Relaxed structures from a DFT study of these cases:
- rutile TiO2 with 2 La for Ti and 1 O vacancy in 16 formula units; lowest arrangement found, stress-free
- anatase TiO2 with 2 La for Ti and 1 O vacancy in 16 formula units; lowest arrangement found, stress-free
- α-PbO2-type TiO2 with 2 La for Ti and 1 O vacancy in 16 formula units; lowest arrangement found, stress-free
- brookite TiO2 with 2 La for Ti and 1 O vacancy in 16 formula units; lowest arrangement found, stress-free

They can include metastable forms, forms that only their symmetry keeps from distorting, and reference structures, such as a clean host or a free molecule. Many lattices were held, and may come from another functional. Learned potentials proposed many of the starting structures, and made any amorphous part.

A crystal, started in the rutile structure (2 La, 31 O and 14 Ti atoms), loosely relaxed in PBEsol with the lattice free:
47
Lattice="4.6731 4.6482 5.9958 4.9387 4.9213 -6.4116 -4.3404 4.5887 -6.2065" pbc="T T T"
O 1.485 8.542 -11.111
O -0.67 7.908 -9.625
O 1.619 8.668 -8.281
Ti 2.917 7.395 -8.01
O -0.903 6.073 -7.273
O 1.838 6.619 -6.632
La 0.014 8.442 -6.6
O 3.787 8.159 -6.37
O 4.295 10.608 -5.38
Ti 2.879 7.25 -5.085
O 3.95 5.693 -4.929
O 1.157 3.958 -4.727
O -0.66 5.744 -4.604
O 1.234 8.164 -4.618
O 2.17 10.627 -3.567
O 6.847 11.048 -3.479
Ti 4.741 4.789 -3.401
O 3.492 7.873 -3.353
O -1.042 3.279 -3.279
Ti 0.206 9.023 -3.339
La 4.822 9.891 -3.29
Ti 0.198 4.831 -3.171
O 6.127 6.47 -3.24
O 1.602 6.022 -3.037
O 3.945 5.597 -1.903
Ti 2.659 6.964 -1.913
O -0.685 5.491 -1.665
O 1.322 8.467 -1.726
Ti 1.518 1.836 -1.553
O 1.227 3.604 -1.614
Ti 7.094 7.241 -1.617
O 5.767 8.683 -1.512
O 8.157 8.231 -0.439
O 6.345 6.379 -0.258
O 1.801 6.055 -0.238
O 3.517 7.932 -0.189
Ti 0.426 4.824 -0.133
Ti 0.386 9.009 -0.134
Ti 4.686 9.269 -0.144
O 1.286 1.346 0.28
O 1.289 3.808 1.228
Ti 7.109 7.194 1.271
O 3.908 5.44 1.398
Ti 2.731 6.891 1.436
Ti 2.044 2.206 1.79
O 3.148 3.297 3.091
O 4.29 5.834 4.32

A crystal, started in the rutile structure (2 La, 31 O and 14 Ti atoms), loosely relaxed in PBEsol with the lattice free:
47
Lattice="4.9188 4.8728 6.2138 4.8858 4.8334 -6.1571 -4.5437 4.4587 -6.1829" pbc="T T T"
O 1.249 8.447 -10.769
O -0.926 7.814 -9.274
Ti 2.941 7.412 -7.928
O 1.285 8.33 -7.867
Ti 2.625 11.548 -7.563
Ti -2.114 6.798 -7.488
O -0.52 5.653 -7.26
O 3.785 5.788 -7.3
O 1.809 10.5 -6.424
Ti 0.3 9.188 -6.323
O -2.976 5.95 -6.211
O 3.536 8.082 -6.195
Ti 4.894 9.421 -6.177
O 1.243 8.173 -4.977
O 5.857 8.485 -4.926
O 4.151 10.438 -4.838
O 3.928 5.761 -4.553
O 1.156 3.853 -4.535
O -0.714 5.545 -4.503
Ti 2.798 7.3 -4.451
Ti 3.028 11.932 -4.308
O -1.003 3.242 -3.106
Ti 5.003 4.958 -3.106
O 1.662 6.27 -3.087
O 7.148 11.111 -3.127
Ti 0.364 4.774 -3.023
O 6.262 6.338 -3.011
O 3.341 8.107 -2.978
La 5.377 9.609 -2.953
O 2.195 10.899 -2.943
O 1.155 3.872 -1.564
O -0.653 5.619 -1.611
O 3.93 5.658 -1.63
Ti 2.448 6.976 -1.524
O 1.158 8.348 -1.226
O 6.003 8.556 -1.004
O 3.475 8.043 -0.044
O 3.36 3.397 0.095
O 1.706 6.147 0.052
O 8.273 8.196 0.135
Ti 9.524 9.511 0.142
Ti 4.791 9.259 0.225
O 4.108 5.852 1.113
Ti 2.591 7.053 1.369
Ti 2.487 2.486 1.574
O 2.939 3.439 3.068
La 4.832 4.977 3.095

A crystal, started in the rutile structure (2 La, 31 O and 14 Ti atoms), loosely relaxed in PBEsol with the lattice free:
47
Lattice="4.895 4.929 6.4427 4.6379 4.6488 -6.0254 -4.5885 4.3408 -6.2257" pbc="T T T"
O 1.266 8.588 -10.57
O -1.237 7.393 -9.288
Ti -0.094 8.789 -9.13
Ti -2.367 6.35 -7.985
Ti 2.301 6.974 -7.732
O 0.928 8.231 -7.629
O -0.768 5.559 -7.419
Ti 2.64 11.395 -7.436
O -3.21 5.643 -6.437
Ti 0.132 4.598 -6.053
O 1.463 6.157 -5.958
O 3.411 7.845 -5.968
O 1.806 10.637 -5.887
O 3.668 12.432 -5.761
Ti -2.674 5.876 -4.606
Ti 2.385 6.969 -4.556
O 4.15 10.075 -4.644
Ti 2.697 11.397 -4.551
O 1.049 3.704 -4.454
O -0.907 5.594 -4.499
O 3.826 5.564 -4.48
O 1.023 8.25 -4.259
Ti 0.21 4.46 -3.016
O 1.455 6.016 -3.025
O -1.236 3.293 -2.885
O 3.278 7.759 -2.89
O 1.847 10.455 -2.936
Ti 0.174 9.102 -2.804
La 5.287 9.063 -2.845
O 6.43 11.132 -2.727
O 6.07 6.459 -2.618
O 1.209 3.668 -1.563
O 3.641 5.475 -1.629
Ti 2.318 6.842 -1.643
O -0.568 5.495 -1.394
O 1.119 8.311 -1.27
O 6.032 8.578 -0.754
Ti 0.134 4.38 0.004
O 2.025 6.152 0.276
Ti 9.38 9.607 0.347
La 3.952 4.343 0.368
O 3.698 8.203 0.489
O 1.562 3.439 1.142
Ti 2.732 7.206 1.637
O 3.996 5.889 2.086
O 3.332 3.635 3.543
O 3.959 5.823 4.977

A crystal, started in the rutile structure (2 La, 31 O and 14 Ti atoms), relaxed in PBEsol with the lattice free:
47
Lattice="4.5368 4.4386 6.1961 4.3754 4.5923 -6.1905 -4.9523 5.007 -6.3164" pbc="T T T"
O 0.361 8.714 -10.922
La 2.092 6.821 -7.933
O 0.516 8.831 -7.856
Ti -0.53 5.071 -6.552
O -3.587 6.37 -6.307
Ti -0.182 9.191 -6.25
Ti 4.294 4.568 -6.024
O 0.972 6.164 -5.964
O 2.932 7.844 -5.984
O 2.659 12.554 -5.893
O -1.201 5.707 -4.752
O 3.211 10.14 -4.804
Ti 2.021 6.948 -4.67
O 5.136 8.359 -4.665
O 0.588 8.469 -4.689
O 3.411 5.476 -4.607
O 0.827 3.82 -4.448
O -1.506 3.301 -3.627
O 5.481 10.704 -3.64
Ti -0.375 4.858 -3.42
O 5.693 5.948 -3.414
Ti 4.084 9.426 -3.369
O 1.115 6.106 -3.073
O 2.844 7.924 -3.106
O 0.844 10.75 -3.05
O 3.048 3.189 -2.965
Ti 4.315 4.647 -3.032
Ti -0.065 9.059 -2.933
O -1.135 5.381 -1.663
O 3.604 5.627 -1.663
Ti 2.14 6.848 -1.654
O 5.148 8.8 -1.661
O 3.254 10.4 -1.728
Ti 2.037 2.384 -1.467
La 6.494 6.853 -1.47
O 0.575 8.25 -1.493
O 0.69 3.59 -1.433
Ti -0.25 4.738 -0.162
O 2.918 7.932 -0.204
O 1.226 6.035 -0.136
O 3.123 3.266 -0.019
O 5.415 5.86 0.485
Ti 1.776 7.296 1.286
Ti 2.068 2.488 1.506
Ti 6.49 6.885 1.768
O 3.239 3.233 2.788
O 3.708 4.873 4.732

A crystal, started in the rutile structure (2 La, 31 O and 14 Ti atoms), relaxed in r2SCAN+rVV10 with the lattice free:
47
Lattice="4.5296 4.4335 6.2222 4.3639 4.5977 -6.2208 -4.9305 4.9989 -6.3516" pbc="T T T"
O 0.373 8.69 -10.98
La 2.145 6.86 -7.978
O 0.522 8.833 -7.892
Ti -0.523 5.09 -6.584
O -3.569 6.356 -6.345
Ti -0.17 9.162 -6.267
Ti 4.285 4.548 -6.057
O 0.978 6.181 -6.015
O 2.932 7.865 -5.996
O 2.668 12.522 -5.939
O -1.193 5.725 -4.776
O 3.205 10.159 -4.817
Ti 2.029 6.937 -4.697
O 5.129 8.354 -4.692
O 0.597 8.451 -4.701
O 3.4 5.466 -4.64
O 0.844 3.836 -4.497
O -1.476 3.309 -3.671
O 5.5 10.691 -3.654
Ti -0.357 4.865 -3.447
O 5.681 5.934 -3.444
Ti 4.092 9.427 -3.39
Ti 4.306 4.633 -3.052
O 1.123 6.108 -3.095
O 2.848 7.925 -3.129
O 0.833 10.742 -3.072
O 3.032 3.191 -2.98
Ti -0.063 9.044 -2.951
O -1.129 5.372 -1.674
O 3.61 5.644 -1.697
Ti 2.152 6.862 -1.669
O 5.128 8.806 -1.681
O 3.243 10.405 -1.739
Ti 2.022 2.374 -1.473
O 0.666 3.578 -1.456
La 6.423 6.841 -1.471
O 0.59 8.24 -1.507
Ti -0.244 4.744 -0.164
O 2.928 7.931 -0.212
O 1.245 6.018 -0.146
O 3.106 3.272 -0.018
O 5.365 5.847 0.511
Ti 1.794 7.266 1.284
Ti 2.072 2.472 1.516
Ti 6.484 6.876 1.772
O 3.223 3.239 2.808
O 3.695 4.852 4.77

A crystal, started in the rutile structure (2 La, 31 O and 14 Ti atoms), relaxed in LDA with the lattice free:
47
Lattice="4.488 4.4446 6.1362 4.3649 4.5567 -6.1274 -4.8284 4.8985 -6.2245" pbc="T T T"
O 0.486 8.619 -10.751
La 2.115 6.714 -7.82
O 0.604 8.689 -7.784
Ti -0.484 4.993 -6.415
Ti -0.16 9.167 -6.277
Ti 4.129 9.243 -6.247
Ti 4.32 4.529 -5.988
O 0.99 6.095 -5.862
O 2.967 7.759 -5.908
O 2.791 12.425 -5.775
O -1.172 5.609 -4.661
O 0.645 8.416 -4.661
O 3.202 10.057 -4.713
O 3.405 5.428 -4.555
Ti 2.013 6.925 -4.595
O 5.13 8.304 -4.618
O 0.863 3.78 -4.427
O -1.419 3.2 -3.554
O 5.469 10.62 -3.586
O -1.592 8.133 -3.515
Ti -0.297 4.749 -3.331
O 5.642 5.955 -3.347
Ti 4.108 9.333 -3.284
Ti 4.291 4.65 -3.044
O 1.141 6.051 -3.014
O 2.883 7.83 -3.035
O 0.892 10.635 -3.002
O 3.04 3.163 -2.933
Ti 0.045 8.944 -2.915
O 3.235 10.286 -1.668
O -1.097 5.335 -1.618
Ti 2.167 6.764 -1.59
O 5.153 8.784 -1.63
Ti 2.032 2.384 -1.478
O 0.678 3.589 -1.476
O 3.605 5.498 -1.529
La 6.543 6.906 -1.465
O 0.67 8.172 -1.427
O 2.974 7.831 -0.168
O 1.245 5.971 -0.098
O 1.32 1.369 0
O 3.091 3.224 -0.041
O 5.441 5.871 0.435
Ti 1.825 7.222 1.307
Ti 2.069 2.457 1.476
Ti 6.483 6.824 1.734
O 3.647 4.791 4.661

A crystal, started in the columbite structure (2 La, 31 O and 14 Ti atoms), relaxed in PBEsol with the lattice free:
47
Lattice="4.767 5.3771 0.2044 4.7477 -5.3615 0.1135 -0.3437 -0.0807 -10.1143" pbc="T T T"
O 3.064 -3.451 -9.511
O 3.168 1.918 -9.502
O 3.481 -0.786 -9.444
O 8.306 -0.771 -9.371
Ti 4.322 -4.53 -8.863
Ti 6.892 -1.815 -8.709
Ti 4.551 0.864 -8.674
Ti 2.17 -1.82 -8.647
O 5.665 -3.402 -8.153
O 5.567 -0.76 -7.892
O 0.904 -0.564 -7.835
O 5.723 2.011 -7.784
O 3.101 -2.128 -7.085
O 3.085 3.213 -7.083
O 3.409 0.561 -7.022
O 8.247 0.542 -6.847
Ti 1.719 1.117 -6.796
Ti 4.639 -1.228 -6.211
Ti 6.802 1.56 -6.155
Ti 4.24 4.236 -6.2
O 5.554 -2.687 -5.659
O 5.685 0.233 -5.517
O 1.148 0.059 -5.387
O 5.388 2.949 -5.274
O 2.78 -3.318 -4.789
O 3.549 -0.891 -4.594
O 8.169 -0.865 -4.364
Ti 1.883 -1.582 -4.264
La 4.447 1.193 -3.691
La 4.779 -3.856 -3.643
O 1.155 -0.525 -2.89
O 2.129 2.274 -2.934
Ti 7.418 -1.181 -2.757
O 5.714 -0.562 -2.654
O 6.296 2.349 -2.556
O 3.933 -2.409 -1.757
O 8.165 0.329 -1.775
O 3.932 3.186 -1.751
O 3.574 0.412 -1.645
Ti 2.543 1.776 -1.051
Ti 4.752 -0.993 -1.016
Ti 7.126 1.854 -1.036
Ti 5.106 4.442 -1.033
O 1.003 0.795 -0.51
O 6.353 -1.879 -0.301
O 5.845 0.752 -0.152
O 6.309 3.456 -0.094

A crystal, started in the columbite structure (2 La, 31 O and 14 Ti atoms), loosely relaxed in r2SCAN+rVV10 with the lattice free:
47
Lattice="4.7645 5.3836 0.2061 4.749 -5.3707 0.1021 -0.3328 -0.0929 -10.1314" pbc="T T T"
O 3.079 -3.464 -9.534
O 3.484 -0.792 -9.463
O 3.179 1.913 -9.513
O 8.312 -0.778 -9.391
Ti 4.338 -4.54 -8.888
Ti 2.175 -1.83 -8.671
Ti 6.9 -1.822 -8.736
Ti 4.562 0.856 -8.694
O 5.674 -3.411 -8.17
O 5.586 -0.764 -7.915
O 0.92 -0.57 -7.856
O 5.727 2.008 -7.806
O 3.108 -2.147 -7.107
O 3.096 3.202 -7.093
O 3.429 0.549 -7.027
O 8.256 0.528 -6.869
Ti 1.738 1.113 -6.805
Ti 4.65 -1.242 -6.235
Ti 6.809 1.544 -6.177
Ti 4.243 4.23 -6.209
O 5.572 -2.693 -5.681
O 5.695 0.214 -5.535
O 1.168 0.059 -5.398
O 5.396 2.947 -5.293
O 2.778 -3.349 -4.812
O 3.561 -0.935 -4.598
O 8.172 -0.886 -4.381
Ti 1.889 -1.604 -4.266
La 4.782 -3.848 -3.659
La 4.426 1.186 -3.722
O 1.162 -0.536 -2.893
O 2.128 2.28 -2.933
Ti 7.415 -1.186 -2.772
O 5.711 -0.573 -2.665
O 6.294 2.336 -2.566
O 3.924 -2.404 -1.763
O 8.162 0.326 -1.783
O 3.567 0.41 -1.654
O 3.932 3.193 -1.748
Ti 4.747 -0.991 -1.022
Ti 2.551 1.777 -1.045
Ti 7.124 1.851 -1.043
Ti 5.102 4.453 -1.035
O 1.006 0.797 -0.509
O 6.349 -1.886 -0.31
O 5.842 0.748 -0.158
O 6.3 3.456 -0.1

A crystal, started in the columbite structure (2 La, 31 O and 14 Ti atoms), loosely relaxed in LDA with the lattice free:
47
Lattice="4.7298 5.3153 0.1997 4.7158 -5.3043 0.1081 -0.3336 -0.0811 -10.0204" pbc="T T T"
O 3.039 -3.421 -9.425
O 3.47 -0.781 -9.356
O 3.144 1.885 -9.415
O 8.264 -0.782 -9.288
Ti 4.299 -4.488 -8.777
Ti 2.149 -1.798 -8.572
Ti 6.848 -1.801 -8.63
Ti 4.515 0.843 -8.595
O 5.632 -3.36 -8.083
O 5.539 -0.749 -7.824
O 0.903 -0.552 -7.762
O 5.681 1.996 -7.716
O 3.086 -2.115 -7.019
O 3.048 3.132 -7.002
O 3.41 0.532 -6.948
O 8.184 0.518 -6.795
Ti 1.733 1.143 -6.723
Ti 4.599 -1.205 -6.158
Ti 4.218 4.18 -6.153
Ti 6.752 1.543 -6.108
O 5.524 -2.663 -5.61
O 5.651 0.224 -5.463
O 1.16 0.056 -5.344
O 5.355 2.909 -5.238
O 2.76 -3.281 -4.743
O 3.538 -0.887 -4.544
O 8.131 -0.849 -4.334
Ti 1.875 -1.56 -4.226
La 4.407 1.194 -3.663
La 4.742 -3.811 -3.619
O 1.15 -0.505 -2.864
O 2.113 2.249 -2.919
Ti 7.362 -1.171 -2.742
O 5.673 -0.548 -2.643
O 6.253 2.335 -2.541
O 8.111 0.308 -1.75
O 3.913 -2.394 -1.741
O 3.905 3.133 -1.744
O 3.538 0.394 -1.636
Ti 4.724 -0.974 -1.012
Ti 2.515 1.755 -1.047
Ti 7.077 1.833 -1.024
Ti 5.06 4.393 -1.034
O 0.987 0.791 -0.503
O 6.319 -1.856 -0.312
O 5.797 0.734 -0.164
O 6.264 3.417 -0.095

A crystal, started in the brookite structure (2 La, 31 O and 14 Ti atoms), loosely relaxed in PBEsol with the lattice free:
47
Lattice="-0.0108 5.5041 5.2128 -0.0559 5.4678 -5.1741 -9.4941 0.0557 -0.0402" pbc="T T T"
Ti -1.162 4.948 -4.414
O -9.43 6.293 -4.194
Ti -5.83 4.716 -3.43
O -4.68 6.304 -3.394
O -2.243 4.826 -2.725
O -2.757 7.674 -2.649
O -6.928 3.371 -2.541
O -7.289 6.549 -2.301
Ti -1.262 8.707 -1.964
Ti -3.57 5.886 -1.858
Ti -1.23 3.394 -1.728
O -4.838 4.549 -1.667
O -0.078 1.924 -1.583
O -9.494 7.513 -1.636
La -6.013 8.625 -1.142
O -4.62 1.865 -0.935
O -0.217 4.673 -0.929
Ti -6.042 3.139 -0.831
Ti -8.311 6.095 -0.774
O -4.606 6.918 -0.435
O -7.128 4.773 -0.31
O -2.317 3.375 -0.173
O -2.426 6.145 -0.161
O -2.233 8.97 -0.225
O -2.51 0.636 0.018
O -7.359 2.154 0.121
O -6.974 10.438 0.279
O -7.379 7.352 0.382
Ti -3.255 7.792 0.62
Ti -3.637 2.268 0.77
Ti -1.278 4.984 0.783
O -4.952 3.505 0.85
O -9.465 6.312 1.003
O -4.745 9.048 0.957
La -5.89 5.638 1.373
O -0.316 3.462 1.581
O -0.227 9.02 1.72
Ti -8.262 2.356 1.824
Ti -8.519 7.667 1.987
O -7.273 3.746 2.289
O -2.794 7.502 2.366
O -2.082 4.964 2.477
O -7.438 6.355 2.965
O -4.609 4.96 3.256
Ti -3.259 6.059 3.563
O -0.088 4.668 4.33
Ti -8.252 6.016 4.575

A crystal, started in the brookite structure (2 La, 31 O and 14 Ti atoms), loosely relaxed in PBEsol with the lattice free:
47
Lattice="0.0137 5.4965 5.1809 0.0262 5.4639 -5.1463 -9.5166 -0.0332 0.0108" pbc="T T T"
Ti -1.06 4.852 -4.49
O -9.28 6.075 -4.438
O -4.675 6.188 -3.606
Ti -6.132 4.909 -3.214
O -2.236 4.885 -2.965
O -2.634 7.509 -2.704
O -6.833 3.296 -2.432
O -7.238 6.061 -2.395
Ti -3.497 5.887 -1.886
Ti -1.379 8.686 -1.845
O -4.857 4.699 -1.675
O 0.014 7.417 -1.744
O -9.082 1.798 -1.627
La -1.401 3.209 -1.489
O -4.165 2.23 -1.051
O -9.259 4.651 -1.003
Ti -8.413 6.149 -0.86
O -4.509 7.332 -0.885
Ti -5.853 3.23 -0.706
Ti -5.962 8.64 -0.601
O -2.489 5.613 -0.314
O -2.39 0.829 -0.201
O -6.859 1.824 -0.207
O -2.146 8.756 -0.186
O -7.198 7.492 0.189
O -6.904 10.167 0.247
O -6.86 4.5 0.33
Ti -3.603 7.702 0.703
Ti -3.649 1.949 0.847
O -4.676 3.513 0.981
O -9.323 6.339 0.965
O -4.757 8.985 1.023
O -0.928 3.665 1.175
Ti -1.391 5.491 1.168
La -8.31 2.656 1.394
O 0.008 9.014 1.577
O -4.618 6.298 1.688
Ti -5.802 4.865 1.898
Ti -8.22 7.704 1.92
O -2.287 7.137 2.025
O -7.25 5.918 2.622
O -2.302 4.82 2.725
O -6.683 3.369 2.888
Ti -3.574 6.041 3.358
O -4.809 4.777 3.683
O -0.033 4.545 3.978
Ti -8.168 5.741 4.255

A crystal, started in the brookite structure (2 La, 31 O and 14 Ti atoms), loosely relaxed in PBEsol with the lattice free:
47
Lattice="0.0591 5.5293 5.1554 0.014 5.512 -5.137 -9.4757 -0.0614 -0.0406" pbc="T T T"
Ti -1.108 4.903 -4.488
O -9.282 6.087 -4.441
O -4.711 6.24 -3.618
Ti -6.129 4.927 -3.223
O -2.272 4.935 -2.958
O -2.642 7.567 -2.73
O -6.82 3.317 -2.438
O -7.279 6.039 -2.369
Ti -3.523 5.945 -1.894
Ti -1.409 8.784 -1.897
O -4.863 4.733 -1.688
O 0.019 7.548 -1.692
O -9.036 1.861 -1.575
La -1.462 3.2 -1.52
O -4.12 2.252 -1.086
Ti -8.429 6.24 -0.85
O -4.531 7.402 -0.937
O -0.094 4.945 -0.817
Ti -5.827 3.24 -0.723
Ti -5.931 8.711 -0.63
O -2.582 5.734 -0.298
O -2.407 0.801 -0.221
O -6.792 1.81 -0.232
O -2.158 8.847 -0.225
O -7.19 7.562 0.152
O -6.875 10.245 0.221
O -6.878 4.49 0.304
Ti -3.573 7.723 0.66
Ti -3.655 1.939 0.822
O -4.663 3.522 0.948
Ti -1.298 5.479 1.027
O -9.253 6.417 1.006
O -4.731 9.028 0.988
O -0.897 3.624 1.186
La -8.254 2.602 1.368
O -4.614 6.335 1.646
O 0.015 9.103 1.619
Ti -5.793 4.89 1.862
Ti -8.163 7.779 1.91
O -2.264 7.188 1.963
O -2.259 4.873 2.614
O -7.207 5.967 2.587
O -6.67 3.404 2.86
Ti -3.534 6.069 3.28
O -4.768 4.798 3.624
O -0.035 4.613 3.97
Ti -8.127 5.757 4.209

A crystal, started in the brookite structure (2 La, 31 O and 14 Ti atoms), loosely relaxed in PBEsol with the lattice free:
47
Lattice="0.1176 5.6181 5.3786 0.0164 5.4415 -5.1903 -9.4165 -0.1121 -0.0906" pbc="T T T"
Ti -1.331 4.891 -4.408
O -0.05 6.247 -4.15
La -5.637 5.496 -3.864
Ti -8.47 7.31 -3.267
O -3.544 6.93 -3.15
O -7.078 3.466 -3.045
O -2.031 4.87 -2.675
O -7.324 6.123 -2.245
Ti -1.231 3.136 -1.994
O -4.613 4.762 -1.818
O -9.205 1.929 -1.699
Ti -3.328 5.914 -1.589
Ti -0.958 9.077 -1.572
O -0.042 7.406 -1.487
La -6.253 3.294 -0.968
O -9.332 4.577 -0.844
O -4.463 7.302 -0.769
Ti -5.87 8.641 -0.752
O -4.613 1.61 -0.684
Ti -8.229 6.063 -0.599
O -2.489 0.504 -0.247
O -2.021 3.372 -0.209
O -2.059 8.871 -0.063
O -6.855 10.232 -0.147
O -2.389 6.067 0.042
O -7.242 7.642 0.14
O -7.285 1.675 0.404
O -6.858 5.068 0.445
Ti -3.421 2.387 0.468
Ti -1.007 4.964 0.794
Ti -3.437 7.716 0.847
O -4.636 3.732 0.908
O -4.639 9.024 0.943
O -9.291 6.235 1.056
O -0.044 3.574 1.824
O -0.145 9.055 1.756
Ti -5.752 4.88 1.911
O -4.449 6.362 1.884
Ti -8.044 7.774 1.896
O -2.105 4.788 2.559
O -2.429 7.68 2.64
O -6.625 3.342 2.755
O -7.083 6.323 2.913
Ti -3.399 5.939 3.439
O -4.653 4.652 3.679
O -0.005 4.852 4.447
Ti -8.041 6.078 4.519

A crystal, started in the brookite structure (2 La, 31 O and 14 Ti atoms), relaxed in PBEsol with the lattice free:
47
Lattice="0.0362 5.4493 5.2816 -0.0118 5.3118 -5.1345 -9.5909 -0.0198 -0.0431" pbc="T T T"
Ti -1.312 4.767 -4.452
O -4.731 6.08 -3.44
Ti -6.044 4.829 -3.114
O -2.276 4.835 -2.816
O -2.733 7.457 -2.633
O -6.9 3.129 -2.41
O -7.367 5.809 -2.205
Ti -3.549 5.781 -1.855
Ti -1.331 8.469 -1.769
O -0.071 7.121 -1.551
La -1.099 2.565 -1.475
O -4.931 4.52 -1.543
O -4.619 1.908 -0.909
O -4.798 7.284 -0.874
O -0.162 9.731 -0.794
Ti -6.08 3.066 -0.715
O -0.127 4.493 -0.638
Ti -8.535 5.847 -0.635
Ti -5.938 8.66 -0.513
O -2.546 0.775 -0.254
O -7.135 1.674 -0.181
O -2.668 6.063 -0.155
O -2.311 8.786 -0.039
O -7.34 7.343 0.106
O -2.496 3.488 0.17
O -9.584 0.876 0.448
O -7.133 4.499 0.361
O -7.204 9.855 0.636
Ti -3.594 7.594 0.715
Ti -3.555 2.161 0.763
Ti -1.345 5.054 0.9
O 0.007 6.366 0.965
O -4.912 8.946 1.01
O -5.113 3.299 1.134
O -4.847 6.235 1.719
Ti -8.21 7.91 1.653
La -8.153 2.409 1.763
O -0.46 3.606 1.777
Ti -5.889 4.766 1.833
O -0.046 9.011 1.805
O -2.793 7.461 2.356
O -2.239 4.985 2.599
O -8.61 6.764 3.107
O -7.186 4.22 3.182
Ti -3.665 5.989 3.359
O -4.82 4.572 3.568
Ti -8.282 5.564 4.488

A crystal, started in the brookite structure (2 La, 31 O and 14 Ti atoms), loosely relaxed in r2SCAN+rVV10 with the lattice free:
47
Lattice="0.0384 5.4568 5.2854 -0.0065 5.3256 -5.1451 -9.5893 -0.0265 -0.0401" pbc="T T T"
Ti -1.303 4.784 -4.456
O -4.729 6.094 -3.445
Ti -6.034 4.834 -3.122
O -2.268 4.84 -2.814
O -2.728 7.468 -2.638
O -6.891 3.132 -2.426
O -7.361 5.804 -2.207
Ti -3.541 5.788 -1.857
Ti -1.318 8.477 -1.77
O -0.076 7.126 -1.559
La -1.096 2.565 -1.479
O -4.922 4.524 -1.545
O -4.617 1.911 -0.91
O -4.795 7.296 -0.879
O -0.151 9.748 -0.798
Ti -6.072 3.059 -0.728
O -0.119 4.498 -0.64
Ti -8.519 5.836 -0.631
Ti -5.925 8.678 -0.518
O -2.555 0.769 -0.241
O -7.134 1.68 -0.192
O -2.663 6.076 -0.155
O -2.299 8.797 -0.041
O -7.342 7.367 0.096
O -2.508 3.497 0.172
O -7.135 4.528 0.355
O -9.584 0.867 0.45
O -7.18 9.89 0.623
Ti -3.58 7.608 0.714
Ti -3.562 2.173 0.776
Ti -1.342 5.058 0.901
O 0.003 6.375 0.957
O -4.898 8.962 1.006
O -5.131 3.302 1.136
O -4.853 6.248 1.722
Ti -8.205 7.91 1.654
La -8.141 2.404 1.771
O -0.459 3.614 1.78
Ti -5.893 4.785 1.829
O -0.03 9.032 1.802
O -2.795 7.469 2.356
O -2.241 4.994 2.602
O -8.598 6.753 3.098
O -7.184 4.236 3.185
Ti -3.658 5.99 3.368
O -4.815 4.578 3.572
Ti -8.271 5.558 4.483

A crystal, started in the brookite structure (2 La, 31 O and 14 Ti atoms), loosely relaxed in LDA with the lattice free:
47
Lattice="0.0327 5.3826 5.2368 -0.0123 5.2403 -5.0843 -9.5369 -0.0161 -0.0403" pbc="T T T"
Ti -1.301 4.716 -4.402
O -0.085 3.536 -3.431
O -4.702 6.001 -3.403
Ti -6.011 4.756 -3.092
O -2.263 4.766 -2.772
O -2.724 7.366 -2.597
O -6.856 3.068 -2.385
O -7.33 5.727 -2.188
Ti -3.534 5.707 -1.826
Ti -1.328 8.363 -1.734
La -1.088 2.526 -1.457
O -4.915 4.455 -1.521
O -0.069 7.017 -1.539
O -4.591 1.88 -0.897
O -4.77 7.179 -0.863
O -0.164 9.593 -0.766
Ti -6.043 3.023 -0.707
O -0.129 4.428 -0.605
Ti -8.475 5.774 -0.632
Ti -5.918 8.543 -0.51
O -2.535 0.77 -0.245
O -7.072 1.605 -0.168
O -2.642 6.003 -0.147
O -2.311 8.692 -0.03
O -7.283 7.224 0.093
O -2.484 3.464 0.177
O -7.105 4.428 0.357
O -0.001 0.909 0.466
Ti -3.579 7.503 0.713
O -7.203 9.671 0.658
Ti -3.539 2.142 0.764
Ti -1.329 5.004 0.895
O -9.519 6.3 0.921
O -4.894 8.848 0.998
O -5.092 3.261 1.125
Ti -8.167 7.83 1.615
La -8.117 2.384 1.736
O -4.82 6.169 1.701
O -0.465 3.567 1.77
Ti -5.864 4.72 1.819
O -2.787 7.375 2.346
O -2.215 4.931 2.596
O -8.555 6.687 3.079
O -7.159 4.186 3.168
Ti -3.641 5.914 3.337
O -4.803 4.506 3.521
Ti -8.227 5.499 4.436
